Relaxed point defects in Ti3Al (P63/mmc)

Each is one defect in a periodic cell, named by the atoms that it adds and removes. Nearby atoms may have rearranged, and its site needn't be the most stable one. Unless it was free, the lattice is the bulk crystal's, which may come from another functional.

One interstitial He atom (Al4HeTi12), relaxed in r2SCAN with the lattice free:
17
Lattice="2.8981 5.0197 0 2.8981 -5.0197 0 0 0 -9.2621" pbc="T T T"
He 0.027 0.044 -9.259
Al 2.926 -1.63 -8.095
Ti 1.586 0.943 -8.063
Ti 4.265 0.943 -8.063
Ti 2.926 3.264 -8.063
Ti 2.926 -3.267 -5.781
Ti 1.507 -0.811 -5.781
Ti 4.344 -0.811 -5.781
Al 2.926 1.717 -5.757
Al 2.926 -1.63 -3.5
Ti 1.507 0.898 -3.475
Ti 4.344 0.898 -3.475
Ti 2.926 3.354 -3.475
Ti 2.926 -3.176 -1.194
Ti 1.586 -0.856 -1.194
Ti 4.265 -0.856 -1.194
Al 2.926 1.717 -1.161
